Relaxed structures from a DFT study of B on In's site at the I1 stacking fault on (0001) in InN (P63mc)

They can include metastable forms and reference structures, such as a clean host or a free molecule. Learned potentials proposed many of the starting structures, and made any amorphous part.

A guest at one site (BIn107N108), relaxed in r2SCAN:
216
Lattice="10.6427 -6.1446 0 0 12.2892 0 -1.7738 1.0241 25.7689" pbc="T T T"
In 7.096 -0.003 0.004
In 8.869 3.071 -0.001
In 7.096 6.142 0.001
In 1.774 9.214 0.001
In 5.321 9.213 -0.001
N 8.865 -3.071 2.163
N 3.546 -0.008 2.166
N 7.095 -0.003 2.182
N 1.773 3.07 2.162
N 5.325 3.074 2.166
N 8.869 3.07 2.176
N -0.006 6.143 2.163
N 3.552 6.144 2.165
N 7.095 6.142 2.18
N 1.773 9.214 2.18
N 5.321 9.214 2.176
N 0.001 12.282 2.165
In 7.098 -4.095 2.875
In 1.773 -1.024 2.878
In 5.317 -1.026 2.876
In 8.872 -1.028 2.879
In -0.005 2.044 2.85
In 3.551 2.044 2.851
In 7.092 2.049 2.876
In 1.773 5.123 2.85
In 5.318 5.117 2.878
In 8.873 5.119 2.876
In -0.002 8.186 2.875
In 3.549 8.187 2.876
N -0.004 2.044 5.016
N 3.551 2.044 5.017
N 1.773 5.122 5.016
N 7.103 -4.092 5.053
N 1.773 -1.018 5.058
N 5.312 -1.023 5.053
N 8.877 -1.031 5.058
N 7.087 2.053 5.053
N 5.313 5.114 5.058
N 8.878 5.121 5.054
N -0.002 8.181 5.053
N 3.549 8.181 5.054
In 7.096 -0.003 5.735
In 1.773 3.07 5.687
In 8.869 3.07 5.745
In 7.094 6.142 5.735
In 1.773 9.215 5.735
In 5.321 9.214 5.745
In 8.887 -3.083 5.76
In 0.002 0.018 5.759
In 3.545 0.018 5.759
In 5.302 3.062 5.759
In 0.016 6.13 5.759
In 3.531 6.13 5.759
N 1.773 3.07 7.825
N 8.914 -3.091 7.942
N 0.009 0.045 7.942
N 3.538 0.045 7.942
N 7.093 -0.002 7.906
N 5.275 3.054 7.942
N 8.869 3.07 7.923
N 0.036 6.111 7.942
N 3.51 6.111 7.942
N 7.096 6.143 7.906
N 1.773 9.213 7.906
N 5.321 9.214 7.923
In 7.115 -4.094 8.6
In 5.307 -1.012 8.6
In 8.868 -1.026 8.594
In 7.075 2.051 8.6
In 5.322 5.119 8.594
In 8.883 5.133 8.6
In 0.005 8.171 8.6
In 3.542 8.171 8.6
In 1.773 11.262 8.594
In 0.082 2.093 8.689
In 3.465 2.093 8.689
In 1.773 5.023 8.689
N 7.167 -4.071 10.77
N 5.261 -0.978 10.77
N 8.861 -1.022 10.756
N 7.023 2.074 10.77
N 5.329 5.123 10.756
N 8.929 5.167 10.77
N 0.011 8.114 10.77
N 3.535 8.114 10.77
N 1.774 11.254 10.756
N 0.393 2.273 10.897
N 3.154 2.273 10.897
N 1.773 4.665 10.897
In 9.001 -3.066 11.44
In 7.082 0.005 11.443
In 0.073 0.109 11.44
In 3.474 0.109 11.439
In 5.188 3.078 11.439
In 8.868 3.07 11.431
In 0.059 6.023 11.44
In 3.488 6.023 11.44
In 7.108 6.15 11.443
In 1.773 9.2 11.443
In 5.321 9.214 11.431
B 1.773 3.07 11.456
N 1.773 3.07 13.131
N 8.883 -3.083 13.603
N -0.001 0.015 13.603
N 3.547 0.015 13.603
N 7.102 -0.007 13.611
N 5.306 3.061 13.603
N 8.868 3.07 13.602
N 0.015 6.134 13.603
N 3.532 6.134 13.603
N 7.087 6.138 13.611
N 1.773 9.223 13.611
N 5.321 9.214 13.602
In 1.773 1.1 14.184
In 0.067 4.055 14.184
In 3.479 4.055 14.184
In 7.108 -2.059 14.291
In 3.547 -2.035 14.291
In 5.329 1.017 14.301
In 8.882 1.014 14.291
In 7.081 4.086 14.291
In 1.773 7.176 14.301
In 5.307 7.159 14.291
In 8.86 7.162 14.301
In -0.001 10.255 14.291
N 1.773 1.054 16.377
N 0.027 4.078 16.378
N 3.519 4.078 16.377
N 7.099 -2.053 16.462
N 3.547 -2.045 16.461
N 5.323 1.02 16.466
N 8.873 1.019 16.462
N 7.089 4.091 16.461
N 1.773 7.169 16.466
N 5.316 7.163 16.462
N 8.866 7.165 16.466
N -0.001 10.244 16.462
In 8.889 -3.068 17.127
In 0.015 0.012 17.126
In 3.531 0.012 17.126
In 5.3 3.077 17.126
In 0.004 6.121 17.127
In 3.542 6.121 17.126
In 7.097 -0.004 17.155
In 1.773 3.07 17.158
In 8.868 3.07 17.153
In 7.092 6.141 17.155
In 1.773 9.217 17.155
In 5.321 9.215 17.153
N 8.877 -3.07 19.306
N 0.008 0.003 19.305
N 3.539 0.003 19.305
N 7.094 -0.002 19.327
N 1.774 3.07 19.324
N 5.313 3.074 19.304
N 8.868 3.07 19.325
N 0 6.133 19.306
N 3.547 6.133 19.305
N 7.095 6.142 19.326
N 1.774 9.214 19.326
N 5.321 9.215 19.325
In 8.873 -5.12 20.007
In 7.099 -2.054 20.014
In 3.547 -2.045 20.014
In 1.773 1.021 20.026
In 5.315 1.025 20.006
In 8.873 1.019 20.014
In -0.001 4.094 20.025
In 3.548 4.094 20.026
In 7.089 4.091 20.014
In 1.773 7.161 20.007
In 5.316 7.163 20.013
In -0.001 10.244 20.013
N 7.095 -2.052 22.19
N 3.547 -2.048 22.19
N 1.774 1.021 22.197
N 5.318 1.023 22.183
N 8.87 1.022 22.19
N 0 4.094 22.197
N 3.548 4.094 22.197
N 7.092 4.092 22.19
N 1.774 7.166 22.185
N 5.319 7.166 22.188
N 8.869 7.166 22.185
N -0.001 10.24 22.188
In 8.867 -3.077 22.891
In 3.55 -0.002 22.894
In 7.093 -0.001 22.883
In 1.774 3.069 22.895
In 5.322 3.067 22.894
In 8.869 3.071 22.888
In 0.001 6.144 22.891
In 3.547 6.144 22.891
In 7.094 6.142 22.886
In 1.773 9.215 22.886
In 5.32 9.214 22.888
In -0.002 12.286 22.891
N 8.866 -3.076 25.065
N 3.55 -0.003 25.068
N 7.092 -0.001 25.059
N 1.775 3.069 25.068
N 5.323 3.068 25.068
N 8.869 3.073 25.064
N 0 6.145 25.065
N 3.549 6.144 25.065
N 7.093 6.142 25.063
N 1.773 9.217 25.063
N 5.319 9.213 25.064
N -0.001 12.284 25.065
In 7.092 -2.048 25.759
In 1.773 1.018 25.762
In 8.865 1.023 25.759
In -0.001 4.094 25.758
In 3.55 4.096 25.762
In 1.776 7.169 25.761
In 8.868 7.163 25.761

A guest at one site (BIn107N108), relaxed in r2SCAN:
216
Lattice="10.6427 -6.1446 0 0 12.2892 0 -1.7738 1.0241 25.7689" pbc="T T T"
N 8.866 -3.071 2.168
N -0.001 0 2.164
N 3.548 0 2.164
N 7.096 0.001 2.165
N 1.773 3.073 2.164
N 5.324 3.074 2.167
N 8.87 3.071 2.166
N -0.001 6.144 2.166
N 3.549 6.144 2.166
N 7.095 6.145 2.166
N 1.774 9.214 2.167
N 5.321 9.215 2.165
In 5.322 -1.025 2.854
In 8.868 -1.023 2.861
In -0.001 2.049 2.855
In 3.549 2.049 2.854
In 7.097 2.048 2.861
In 1.774 5.121 2.856
In 5.322 5.122 2.861
In 8.868 5.12 2.856
In -0.001 8.191 2.861
In 3.549 8.191 2.861
In 7.093 8.192 2.861
In 1.774 11.264 2.854
N 5.323 -1.025 5.028
N 8.867 -1.021 5.037
N -0.002 2.049 5.029
N 3.55 2.049 5.028
N 7.099 2.048 5.036
N 1.774 5.121 5.029
N 5.323 5.124 5.037
N 8.868 5.12 5.029
N -0.002 8.189 5.037
N 3.55 8.189 5.036
N 7.091 8.193 5.037
N 1.774 11.262 5.028
In 5.319 -3.068 5.73
In 8.866 -3.071 5.722
In -0.001 -0.001 5.715
In 3.548 -0.001 5.715
In 7.091 0 5.73
In 1.774 3.073 5.715
In 5.324 3.074 5.722
In 8.871 3.076 5.731
In 0.002 6.14 5.731
In 3.545 6.141 5.731
In 7.1 6.144 5.731
In 1.774 9.213 5.722
N 5.314 -3.062 7.907
N 8.862 -3.069 7.895
N 0.003 0.001 7.887
N 3.545 0.001 7.886
N 7.082 0.001 7.907
N 1.774 3.069 7.887
N 5.328 3.076 7.895
N 8.877 3.083 7.907
N 0.005 6.132 7.907
N 3.542 6.132 7.907
N 7.108 6.146 7.907
N 1.774 9.209 7.895
In 7.088 -4.091 8.59
In 5.304 -1.014 8.614
In 8.86 -1.021 8.59
In -0.003 2.05 8.571
In 3.551 2.05 8.571
In 7.102 2.054 8.59
In 1.774 5.1 8.614
In 5.33 5.124 8.59
In 8.886 5.13 8.614
In 0.002 8.183 8.59
In 3.546 8.183 8.59
In 1.774 11.261 8.571
N -0.014 2.056 10.738
N 3.561 2.056 10.738
N 1.774 11.249 10.738
N 7.073 -4.08 10.761
N 5.271 -0.995 10.804
N 8.843 -1.013 10.761
N 7.117 2.065 10.761
N 1.774 5.063 10.804
N 5.347 5.131 10.761
N 8.919 5.149 10.804
N 0.004 8.165 10.761
N 3.544 8.165 10.761
In 8.855 -3.064 11.438
In 5.336 3.08 11.438
In 1.774 9.2 11.438
In 0.061 0.035 11.48
In 3.487 0.035 11.48
In 7.073 0.019 11.466
In 1.774 3.002 11.48
In 8.896 3.082 11.466
In -0.006 6.116 11.466
In 3.553 6.116 11.466
In 7.117 6.164 11.466
In 5.294 9.226 11.466
N 8.858 -3.066 13.607
N 5.246 -3.017 13.643
N 7.009 0.037 13.643
N 5.332 3.078 13.607
N 8.944 3.128 13.643
N 0.01 6.051 13.643
N 3.537 6.051 13.643
N 7.181 6.182 13.643
N 1.774 9.204 13.607
N 0.427 0.246 13.688
N 3.12 0.247 13.688
N 1.774 2.579 13.688
B 1.773 1.024 13.907
In 9.021 -5.094 14.323
In 7.076 -2.037 14.317
In 3.449 -1.93 14.323
In 8.869 1.024 14.314
In 5.169 1.05 14.323
In 0.053 3.951 14.323
In 3.494 3.951 14.323
In 7.114 4.107 14.317
In 1.774 7.146 14.317
In 5.321 7.168 14.314
In 0.099 10.359 14.323
N 1.774 1.024 16.397
N 8.892 -5.126 16.473
N 3.54 -2.026 16.473
N 7.098 -2.05 16.478
N 5.298 1.019 16.473
N 8.869 1.024 16.473
N 0.015 4.079 16.473
N 3.532 4.079 16.473
N 7.092 4.095 16.478
N 1.774 7.171 16.478
N 5.321 7.168 16.473
N 0.007 10.263 16.473
In 5.308 -3.063 17.155
In 8.873 -3.075 17.171
In 0.063 0.037 17.158
In 3.484 0.037 17.158
In 7.08 0.006 17.155
In 1.774 2.999 17.158
In 5.317 3.07 17.171
In 8.882 3.082 17.155
In 0.002 6.128 17.155
In 3.545 6.129 17.155
In 7.11 6.151 17.155
In 1.774 9.222 17.171
N 8.868 -3.072 19.338
N 0 0 19.346
N 3.547 0 19.346
N 7.093 0.003 19.327
N 1.774 3.072 19.346
N 5.323 3.073 19.338
N 8.873 3.073 19.327
N -0.001 6.141 19.327
N 3.549 6.141 19.327
N 7.097 6.147 19.328
N 1.774 9.215 19.338
N 5.318 9.217 19.327
In 8.872 -5.123 20.029
In 3.548 -2.044 20.029
In 7.091 -2.046 20.023
In 1.774 1.024 20.037
In 5.318 1.021 20.029
In 8.869 1.024 20.02
In 0.004 4.094 20.029
In 3.544 4.094 20.029
In 7.099 4.098 20.023
In 1.774 7.164 20.023
In 5.321 7.168 20.02
In 0 10.245 20.029
N 8.867 -5.12 22.204
N 7.094 -2.048 22.197
N 1.774 1.024 22.212
N 5.323 1.024 22.203
N 8.869 1.024 22.195
N -0.001 4.097 22.204
N 3.549 4.097 22.203
N 7.096 4.097 22.197
N 1.774 7.167 22.197
N 5.321 7.168 22.195
N 0 10.239 22.203
N 3.548 10.239 22.203
In 5.322 -3.073 22.893
In 8.867 -3.071 22.893
In 3.549 -0.001 22.895
In 7.096 0 22.893
In 1.774 3.073 22.895
In 5.323 3.073 22.893
In 8.868 3.071 22.893
In -0.001 6.146 22.893
In 3.548 6.145 22.893
In 7.094 6.144 22.893
In 1.774 9.215 22.893
In -0.001 12.288 22.895
N 5.322 -3.073 25.067
N 8.867 -3.072 25.068
N 3.549 -0.001 25.07
N 7.096 0 25.067
N 1.775 3.074 25.07
N 5.322 3.073 25.067
N 8.868 3.071 25.067
N 0 6.146 25.067
N 3.548 6.145 25.067
N 7.094 6.144 25.067
N 1.774 9.216 25.067
N -0.001 12.288 25.07
In 8.868 -5.121 25.759
In 7.094 -2.048 25.762
In 1.774 1.024 25.758
In 5.322 1.024 25.76
In 8.868 1.024 25.761
In -0.001 4.097 25.759
In 3.549 4.097 25.761
In 7.095 4.096 25.761
In 1.774 7.168 25.761
In 5.321 7.169 25.761
In 0 10.239 25.761
In 3.547 10.24 25.76

A guest at one site (BIn107N108), relaxed in r2SCAN:
216
Lattice="10.6427 -6.1446 0 0 12.2892 0 -1.7738 1.0241 25.7689" pbc="T T T"
N 5.323 -3.065 2.158
N 8.868 -3.066 2.153
N 0 0.008 2.154
N 3.548 0.008 2.157
N 7.095 0.01 2.157
N 1.774 3.078 2.155
N 5.323 3.078 2.159
N 8.866 3.079 2.152
N -0.001 6.15 2.156
N 3.55 6.15 2.154
N 7.095 6.153 2.154
N 1.774 9.223 2.158
In 7.096 -4.09 2.86
In 1.773 -1.016 2.853
In 5.322 -1.016 2.855
In 8.866 -1.018 2.855
In -0.001 2.056 2.854
In 3.548 2.057 2.856
In 7.096 2.056 2.863
In 1.774 5.128 2.852
In 5.324 5.128 2.857
In 8.869 5.128 2.85
In -0.003 8.201 2.853
In 3.549 8.2 2.855
N 7.095 -4.078 5.036
N 1.774 -1.004 5.025
N 5.319 -1.002 5.026
N 8.861 -1.007 5.029
N 0 2.068 5.026
N 3.548 2.068 5.027
N 7.097 2.066 5.039
N 1.774 5.138 5.025
N 5.329 5.138 5.031
N 8.872 5.142 5.023
N -0.004 8.213 5.028
N 3.552 8.213 5.029
In 8.872 -3.055 5.732
In 5.322 -3.045 5.732
In 0.001 0.02 5.726
In 3.546 0.02 5.727
In 7.088 0.017 5.737
In 1.774 3.089 5.728
In 5.318 3.09 5.733
In 8.869 3.101 5.733
In -0.003 6.162 5.718
In 3.551 6.161 5.719
In 7.103 6.161 5.736
In 1.774 9.238 5.719
N 5.321 -3.022 7.909
N 8.876 -3.047 7.907
N 0.01 0.034 7.896
N 3.538 0.034 7.897
N 7.075 0.026 7.914
N 1.774 3.098 7.899
N 5.315 3.098 7.907
N 8.869 3.123 7.91
N -0.009 6.168 7.888
N 3.556 6.168 7.889
N 7.115 6.17 7.914
N 1.774 9.248 7.892
In 7.092 -4.062 8.592
In 1.774 -0.994 8.599
In 5.292 -0.976 8.639
In 8.859 -0.995 8.594
In 0.008 2.073 8.615
In 3.54 2.074 8.616
In 7.099 2.083 8.592
In 1.774 5.149 8.586
In 5.332 5.15 8.594
In 8.899 5.169 8.639
In -0.001 8.218 8.576
In 3.549 8.219 8.576
N 1.774 5.164 10.745
N -0.005 8.219 10.741
N 3.553 8.22 10.741
N 7.078 -4.049 10.761
N 1.774 -1.009 10.77
N 8.837 -0.986 10.767
N 5.24 -0.943 10.835
N 0.009 2.078 10.788
N 3.54 2.079 10.788
N 7.113 2.095 10.761
N 5.354 5.158 10.767
N 8.951 5.202 10.835
In 8.863 -3.041 11.448
In 5.328 3.104 11.448
In -0.01 6.172 11.443
In 3.557 6.172 11.443
In 1.774 9.222 11.432
In 5.301 -3.024 11.451
In 7.063 0.049 11.47
In 1.774 3.12 11.529
In 8.89 3.121 11.451
In 7.128 6.194 11.47
In 0.103 0.073 11.577
In 3.445 0.073 11.576
N 8.864 -3.057 13.619
N 5.294 -3.01 13.628
N 6.98 0.054 13.65
N 1.774 3.128 13.643
N 5.327 3.087 13.62
N 8.897 3.135 13.628
N -0.05 6.191 13.615
N 3.598 6.191 13.615
N 1.774 9.195 13.602
N 7.211 6.198 13.65
N 0.432 0.122 13.838
N 3.115 0.122 13.838
In 9.043 -5.082 14.345
In 7.09 -2.018 14.314
In 5.147 1.062 14.345
In 8.816 1.061 14.31
In 0.023 4.109 14.271
In 3.525 4.11 14.271
In 7.1 4.126 14.314
In 1.774 7.147 14.294
In 5.374 7.206 14.31
In 0.053 10.247 14.334
In 3.495 10.247 14.334
B 1.774 0.505 14.508
N 1.774 0.849 16.016
N -0.007 4.06 16.449
N 3.554 4.06 16.449
N 7.09 -2.065 16.479
N 5.296 1.007 16.491
N 8.859 0.999 16.477
N 7.101 4.079 16.479
N 1.774 7.131 16.463
N 5.331 7.144 16.477
N 8.894 7.152 16.491
N 0.004 10.193 16.489
N 3.544 10.193 16.489
In 1.774 2.956 16.939
In 3.511 -0.031 17.092
In 0 6.106 17.147
In 3.547 6.106 17.147
In 0.037 12.258 17.092
In 8.868 -3.082 17.162
In 7.08 -0.016 17.16
In 8.865 3.045 17.174
In 5.323 3.062 17.162
In 7.11 6.128 17.16
In 1.774 9.165 17.179
In 5.325 9.189 17.174
N 1.774 2.997 19.169
N 8.867 -3.095 19.327
N 3.525 -0.019 19.267
N 7.089 -0.022 19.33
N 5.324 3.049 19.327
N 8.869 3.048 19.34
N 0.002 6.114 19.319
N 3.546 6.114 19.319
N 7.101 6.122 19.33
N 1.774 9.186 19.34
N 5.322 9.193 19.34
N 0.023 12.27 19.267
In 7.098 -2.07 20.026
In 1.774 1.006 20.012
In 5.305 0.997 19.997
In 8.87 0.994 20.021
In 0.03 4.049 19.963
In 3.518 4.049 19.963
In 7.092 4.074 20.026
In 1.774 7.136 20.022
In 5.32 7.139 20.021
In 8.885 7.142 19.997
In 0.002 10.227 20.008
In 3.545 10.227 20.008
N 0.013 4.073 22.148
N 3.535 4.073 22.147
N 7.097 -2.064 22.195
N 1.774 1.01 22.178
N 5.314 1.005 22.172
N 8.869 1.006 22.192
N 7.093 4.081 22.195
N 8.876 7.15 22.173
N 1.774 7.152 22.191
N 5.32 7.151 22.191
N 0 10.231 22.181
N 3.547 10.231 22.18
In 8.88 -3.087 22.866
In 3.546 -0.014 22.887
In 7.09 -0.012 22.881
In 1.774 3.058 22.884
In 5.31 3.057 22.866
In 8.871 3.057 22.882
In 0.001 6.118 22.873
In 3.547 6.117 22.873
In 7.1 6.133 22.881
In 1.774 9.203 22.879
In 5.319 9.202 22.881
In 0.002 12.275 22.886
N 8.872 -3.076 25.043
N 5.317 3.068 25.043
N 0 6.136 25.048
N 3.548 6.135 25.048
N 3.547 -0.004 25.057
N 7.093 -0.003 25.054
N 1.775 3.068 25.054
N 8.87 3.068 25.055
N 7.097 6.142 25.054
N 1.774 9.212 25.053
N 5.32 9.212 25.053
N 0.002 12.285 25.056
In 7.096 -2.053 25.747
In 7.092 4.091 25.746
In -1.773 7.163 25.75
In 1.775 7.162 25.747
In 5.32 7.164 25.749
In -1.773 1.023 25.75
In 1.774 1.021 25.756
In 5.321 1.024 25.753
In -0.001 4.091 25.753
In 3.549 4.091 25.756
In 0.001 10.236 25.754
In 3.548 10.236 25.755

A guest at one site (BIn107N108), relaxed in r2SCAN:
216
Lattice="10.6427 -6.1446 0 0 12.2892 0 -1.7738 1.0241 25.7689" pbc="T T T"
N 8.866 -3.071 2.154
N -0.002 0.001 2.155
N 3.546 0.001 2.158
N 7.094 0.002 2.159
N 1.772 3.073 2.155
N 5.322 3.074 2.16
N 8.868 3.072 2.154
N -0.003 6.145 2.155
N 3.547 6.146 2.154
N 7.093 6.146 2.155
N 1.773 9.215 2.16
N 5.319 9.216 2.159
In 7.093 -4.096 2.859
In 1.772 -1.024 2.854
In 5.32 -1.023 2.855
In 8.867 -1.023 2.859
In -0.003 2.05 2.853
In 3.546 2.05 2.854
In 7.096 2.05 2.861
In 1.773 5.122 2.851
In 5.32 5.123 2.859
In 8.867 5.121 2.851
In -0.003 8.192 2.859
In 3.546 8.191 2.861
N 7.091 -4.095 5.036
N 1.772 -1.024 5.027
N 5.318 -1.022 5.027
N 8.866 -1.021 5.036
N -0.002 2.05 5.026
N 3.547 2.05 5.027
N 7.097 2.05 5.037
N 1.772 5.119 5.025
N 5.322 5.124 5.036
N 8.869 5.122 5.025
N -0.003 8.191 5.036
N 3.547 8.19 5.037
In 5.318 -3.066 5.734
In 8.869 -3.072 5.73
In -0.001 0.002 5.725
In 3.545 0.002 5.726
In 7.088 0 5.734
In 1.772 3.072 5.725
In 5.318 3.073 5.729
In 8.87 3.08 5.735
In 0.003 6.14 5.734
In 3.542 6.14 5.735
In 7.1 6.144 5.734
In 1.772 9.219 5.729
N 5.312 -3.056 7.912
N 8.869 -3.073 7.904
N 0.006 0.005 7.895
N 3.538 0.005 7.896
N 7.076 0 7.912
N 1.772 3.064 7.895
N 5.318 3.072 7.904
N 8.876 3.089 7.912
N 0.008 6.13 7.911
N 3.536 6.13 7.912
N 7.111 6.144 7.911
N 1.772 9.22 7.903
In 7.087 -4.089 8.592
In 1.772 -1.019 8.605
In 5.293 -1.008 8.633
In 8.858 -1.021 8.592
In 0.002 2.047 8.605
In 3.542 2.047 8.605
In 7.1 2.056 8.591
In 1.772 5.09 8.634
In 5.329 5.124 8.592
In 8.894 5.137 8.634
In 0.001 8.184 8.592
In 3.543 8.184 8.591
N 7.071 -4.077 10.761
N 5.251 -0.984 10.825
N 8.84 -1.013 10.761
N -0.007 2.053 10.773
N 3.552 2.053 10.773
N 7.117 2.068 10.761
N 1.772 5.042 10.825
N 5.348 5.132 10.761
N 8.937 5.161 10.825
N 0.003 8.164 10.761
N 3.542 8.164 10.761
N 1.772 11.259 10.773
In 8.852 -3.063 11.441
In 5.335 3.082 11.441
In 1.772 9.2 11.441
In 7.068 0.02 11.463
In 8.897 3.086 11.463
In -0.005 6.113 11.463
In 3.55 6.113 11.463
In 7.119 6.165 11.463
In 5.29 9.23 11.463
In 0.078 0.046 11.569
In 3.467 0.046 11.569
In 1.772 2.982 11.569
N 8.852 -3.062 13.61
N 5.252 -3.026 13.64
N 7.02 0.037 13.64
N 5.336 3.082 13.609
N 8.936 3.119 13.64
N 0.004 6.064 13.64
N 3.54 6.063 13.64
N 7.168 6.181 13.641
N 1.772 9.2 13.609
N 0.388 0.226 13.786
N 3.157 0.225 13.786
N 1.772 2.623 13.786
In 8.999 -5.096 14.317
In 7.073 -2.036 14.308
In 3.46 -1.945 14.316
B 1.771 1.024 14.346
In 5.188 1.048 14.316
In 8.867 1.025 14.308
In 0.044 3.972 14.317
In 3.5 3.971 14.317
In 7.114 4.109 14.308
In 1.772 7.145 14.308
In 5.32 7.169 14.308
In 0.084 10.344 14.317
N 1.772 1.025 16.014
N 8.882 -5.112 16.472
N 3.532 -2.039 16.472
N 7.087 -2.044 16.471
N 5.305 1.032 16.472
N 8.867 1.025 16.472
N -0.001 4.081 16.472
N 3.545 4.081 16.472
N 7.1 4.101 16.471
N 1.772 7.161 16.471
N 5.32 7.169 16.472
N 0.012 10.25 16.472
In 0.066 0.04 17.047
In 3.478 0.039 17.046
In 1.772 2.995 17.047
In 5.307 -3.063 17.151
In 8.858 -3.066 17.163
In 7.08 0.008 17.151
In 5.329 3.078 17.163
In 8.88 3.081 17.151
In -0.001 6.13 17.151
In 3.545 6.13 17.151
In 7.107 6.152 17.151
In 1.772 9.206 17.163
N 0.026 0.017 19.241
N 3.518 0.017 19.24
N 1.772 3.041 19.241
N 5.316 -3.068 19.322
N 8.864 -3.07 19.328
N 7.089 0.003 19.322
N 5.323 3.075 19.327
N 8.872 3.076 19.322
N -0.001 6.14 19.322
N 3.545 6.14 19.322
N 7.098 6.147 19.322
N 1.772 9.214 19.327
In 8.887 -5.127 19.987
In 3.542 -2.027 19.987
In 7.091 -2.046 20.017
In 1.772 1.025 20.019
In 5.3 1.018 19.987
In 8.867 1.025 20.013
In 0.014 4.083 19.987
In 3.53 4.083 19.987
In 7.096 4.098 20.018
In 1.772 7.166 20.017
In 5.32 7.169 20.013
In 0.002 10.262 19.987
N 8.875 -5.124 22.167
N 3.545 -2.038 22.166
N 7.094 -2.048 22.189
N 1.772 1.025 22.185
N 5.311 1.021 22.166
N 8.867 1.025 22.186
N 0.006 4.092 22.167
N 3.538 4.092 22.166
N 7.093 4.097 22.189
N 1.772 7.17 22.189
N 5.32 7.169 22.186
N -0.001 10.25 22.166
In 5.315 -3.069 22.875
In 8.872 -3.074 22.868
In -0.002 0 22.886
In 3.547 0 22.886
In 7.089 0.004 22.875
In 1.773 3.074 22.886
In 5.315 3.07 22.868
In 8.873 3.076 22.875
In -0.002 6.14 22.875
In 3.546 6.139 22.875
In 7.098 6.148 22.875
In 1.772 9.224 22.868
N 8.868 -3.072 25.045
N 5.318 3.072 25.046
N 1.772 9.219 25.046
N 5.317 -3.071 25.051
N -0.001 0 25.057
N 3.546 0.001 25.058
N 7.091 0.003 25.051
N 1.773 3.073 25.057
N 8.87 3.074 25.051
N -0.002 6.144 25.051
N 3.547 6.143 25.051
N 7.095 6.147 25.051
In 7.093 -2.047 25.746
In 8.867 1.025 25.748
In 7.093 4.096 25.746
In 1.773 7.17 25.746
In 5.319 7.17 25.748
In 8.867 -5.118 25.751
In 1.772 1.025 25.755
In 5.321 1.027 25.754
In -0.003 4.097 25.751
In 3.549 4.097 25.754
In 0 10.239 25.754
In 3.544 10.24 25.754
